Relaxed structures: P6/mmm YCo5(11-21) on F-43m HfPdSn(100)

1 cell of YCo5(11-21) on 2 of HfPdSn(100), with [2-1-1-3] along [001]; the film is strained by +4.5% and −3.2% in the plane and −0.8% along its normal. The learned potential PET-MAD placed the film on the substrate, for up to three pairs of terminations. DFT then relaxed up to 6 Å on each side of the interface, with the rest of the substrate held and the rest of the film rigid, and the same atoms of each slab alone.

The interface (30 Co, 14 Hf, 14 Pd, 14 Sn and 6 Y atoms), relaxed in r2SCAN+rVV10:
78
Lattice="4.4555 4.4555 0 -4.4555 4.4555 0 0 0 48" pbc="T T F"
Pd -2.224 4.452 7.329
Sn 2.229 2.405 8.473
Sn 2.229 6.503 8.475
Hf 0.012 4.457 8.701
Hf 4.443 4.459 8.698
Pd 0.001 2.229 10.217
Pd 0 6.684 10.217
Hf 2.229 2.232 11.764
Sn -4.453 4.456 11.782
Sn -0.002 4.456 11.783
Hf 2.229 6.68 11.764
Pd -2.228 4.455 13.339
Pd 2.228 4.455 13.339
Hf 0 0 14.915
Sn -2.228 2.228 14.915
Sn 2.228 2.228 14.915
Hf 0 4.455 14.915
Pd 0 2.228 16.49
Pd 0 6.683 16.49
Sn 0 0 18.065
Hf -2.228 2.228 18.065
Hf 2.228 2.228 18.065
Sn 0 4.455 18.065
Pd -2.228 4.455 19.641
Pd 2.228 4.455 19.641
Hf 0 0 21.216
Sn -2.228 2.228 21.216
Sn 2.228 2.228 21.216
Hf 0 4.455 21.216
Pd 0 2.228 22.791
Pd 0 6.683 22.791
Hf 2.208 2.227 24.37
Sn -0.041 4.453 24.398
Sn 4.415 4.457 24.398
Hf 2.2 6.683 24.363
Pd -2.282 4.452 25.946
Pd 2.174 4.457 25.946
Sn 2.133 6.682 27.445
Sn 2.118 2.227 27.467
Hf -0.098 4.572 27.698
Hf -0.098 8.792 27.698
Pd -0.079 2.226 28.967
Co -0.46 6.682 29.252
Co 2.033 3.529 30.102
Co -2.422 5.377 30.101
Co 4.207 4.428 30.427
Co -0.249 4.478 30.427
Y 1.917 6.679 30.508
Co 0.399 2.224 31.416
Y -1.219 6.68 32.324
Co 1.134 4.429 32.365
Co -3.321 4.475 32.365
Co -1.086 3.676 32.538
Co 3.37 5.227 32.538
Co 1.69 6.679 33.487
Y 0.124 2.224 34.54
Co 2.316 4.439 34.497
Co -2.139 4.465 34.497
Co 0.098 5.248 34.474
Co 0.098 8.111 34.474
Co -1.485 6.68 35.558
Co 1.38 3.709 36.59
Co -0.848 4.452 36.59
Co 3.608 4.452 36.59
Co -3.075 5.194 36.59
Y 1.38 6.68 36.59
Co -0.211 2.224 37.622
Co -1.801 3.709 38.653
Co -4.029 4.452 38.653
Co 0.427 4.452 38.653
Co 2.654 5.194 38.653
Y -1.801 6.68 38.653
Co 1.064 6.68 39.685
Y -0.527 2.224 40.717
Co -2.755 4.452 40.717
Co 1.701 4.452 40.717
Co -0.527 5.194 40.717
Co -0.527 8.165 40.717

The strained slab of P6/mmm YCo5(11-21) alone (30 Co and 6 Y atoms), relaxed in r2SCAN+rVV10:
36
Lattice="4.4555 4.4555 0 -4.4555 4.4555 0 0 0 25.6" pbc="T T F"
Co -0.938 6.678 7.152
Co 1.953 3.585 8.133
Co -2.502 5.315 8.133
Y 2.035 6.678 8.076
Co 4.258 4.291 8.19
Co -0.197 4.609 8.19
Co 0.333 2.222 9.128
Co -1.193 3.666 10.175
Co -3.417 4.449 10.194
Co 1.039 4.451 10.194
Co 3.262 5.234 10.175
Y -1.195 6.678 10.2
Co 1.669 6.678 11.222
Y 0.053 2.223 12.271
Co 2.286 4.443 12.259
Co -2.17 4.457 12.259
Co 0.066 5.209 12.268
Co 0.066 8.147 12.268
Co -1.526 6.678 13.316
Co 1.339 3.708 14.348
Co -0.889 4.45 14.348
Co 3.566 4.45 14.348
Co -3.117 5.193 14.348
Y 1.339 6.678 14.348
Co -0.252 2.223 15.379
Co -1.843 3.708 16.411
Co -4.071 4.45 16.411
Co 0.385 4.45 16.411
Co 2.613 5.193 16.411
Y -1.843 6.678 16.411
Co 1.022 6.678 17.443
Y -0.569 2.223 18.475
Co -2.796 4.45 18.475
Co 1.659 4.45 18.475
Co -0.569 5.193 18.475
Co -0.569 8.163 18.475

The interface (30 Co, 14 Hf, 14 Pd, 14 Sn and 6 Y atoms), relaxed in r2SCAN+rVV10:
78
Lattice="4.4555 4.4555 0 -4.4555 4.4555 0 0 0 48" pbc="T T F"
Pd -2.224 4.452 6.96
Sn 2.229 2.405 8.104
Sn 2.229 6.503 8.107
Hf 0.012 4.457 8.332
Hf 4.443 4.459 8.33
Pd 0.001 2.229 9.848
Pd 0 6.684 9.849
Hf 2.229 2.232 11.395
Sn -4.453 4.456 11.413
Sn -0.002 4.456 11.415
Hf 2.229 6.68 11.395
Pd -2.228 4.455 12.971
Pd 2.228 4.455 12.971
Hf 0 0 14.546
Sn -2.228 2.228 14.546
Sn 2.228 2.228 14.546
Hf 0 4.455 14.546
Pd 0 2.228 16.121
Pd 0 6.683 16.121
Sn 0 0 17.697
Hf -2.228 2.228 17.697
Hf 2.228 2.228 17.697
Sn 0 4.455 17.697
Pd -2.228 4.455 19.272
Pd 2.228 4.455 19.272
Hf 0 0 20.847
Sn -2.228 2.228 20.847
Sn 2.228 2.228 20.847
Hf 0 4.455 20.847
Pd 0 2.228 22.422
Pd 0 6.683 22.422
Sn 0.001 4.45 23.938
Sn 0.001 0.002 24.026
Hf -2.228 2.23 24.03
Hf 2.23 2.23 24.03
Pd -2.266 4.453 25.567
Pd 2.269 4.453 25.567
Hf 0.002 4.559 26.901
Sn -2.136 6.687 27.233
Sn 2.144 6.686 27.233
Hf 0.004 8.903 27.758
Pd 0.004 2.773 28.651
Co -2.242 3.449 29.704
Co 2.251 3.449 29.704
Co -2.862 5.623 29.753
Co 2.872 5.623 29.753
Y 0.005 5.743 29.76
Co 0.005 8.54 30.589
Y 0.005 2.428 31.735
Co -2.197 4.689 31.788
Co 2.207 4.688 31.788
Co -1.477 6.945 31.76
Co 1.487 6.945 31.76
Co 0.005 5.329 32.818
Co -2.225 5.949 33.819
Co 2.235 5.949 33.819
Y 0.005 8.194 33.812
Co -1.415 3.724 33.865
Co 1.425 3.724 33.865
Co 0.005 2.113 34.887
Co -2.223 2.75 35.919
Co 2.233 2.75 35.919
Co -2.965 4.978 35.919
Y 0.005 4.978 35.919
Co 2.976 4.978 35.919
Co 0.005 7.843 36.951
Y 0.005 1.796 37.982
Co -2.222 4.024 37.982
Co 2.233 4.024 37.982
Co -1.48 6.252 37.982
Co 1.49 6.252 37.982
Co 0.005 4.661 39.014
Co -1.48 3.071 40.046
Co 1.49 3.071 40.046
Co -2.222 5.298 40.046
Co 2.233 5.298 40.046
Y 0.005 7.526 40.046
Co 0.005 1.48 41.078

The strained slab of P6/mmm YCo5(11-21) alone (30 Co and 6 Y atoms), relaxed in r2SCAN+rVV10:
36
Lattice="4.4555 4.4555 0 -4.4555 4.4555 0 0 0 25.6" pbc="T T F"
Y 0.005 5.633 7.109
Co -2.153 3.422 7.193
Co 2.162 3.421 7.193
Co -3.04 5.664 7.155
Co 3.048 5.664 7.155
Co 0.004 8.508 8.082
Co -2.211 4.709 9.139
Co 2.22 4.709 9.139
Y 0.005 2.453 9.179
Co -1.432 6.939 9.157
Co 1.441 6.939 9.156
Co 0.004 5.336 10.194
Co -1.46 3.741 11.243
Co 1.469 3.741 11.242
Co -2.22 5.959 11.228
Co 2.229 5.959 11.228
Y 0.005 8.194 11.238
Co 0.005 2.145 12.284
Co -2.223 2.782 13.316
Co 2.232 2.782 13.316
Co -2.966 5.01 13.316
Y 0.005 5.01 13.316
Co 2.975 5.01 13.316
Co 0.005 7.875 14.348
Y 0.004 1.829 15.379
Co -2.223 4.056 15.379
Co 2.232 4.056 15.379
Co -1.481 6.284 15.379
Co 1.49 6.284 15.379
Co 0.005 4.693 16.411
Co -1.481 3.103 17.443
Co 1.49 3.103 17.443
Co -2.223 5.33 17.443
Co 2.232 5.33 17.443
Y 0.004 7.558 17.443
Co 0.004 1.512 18.475
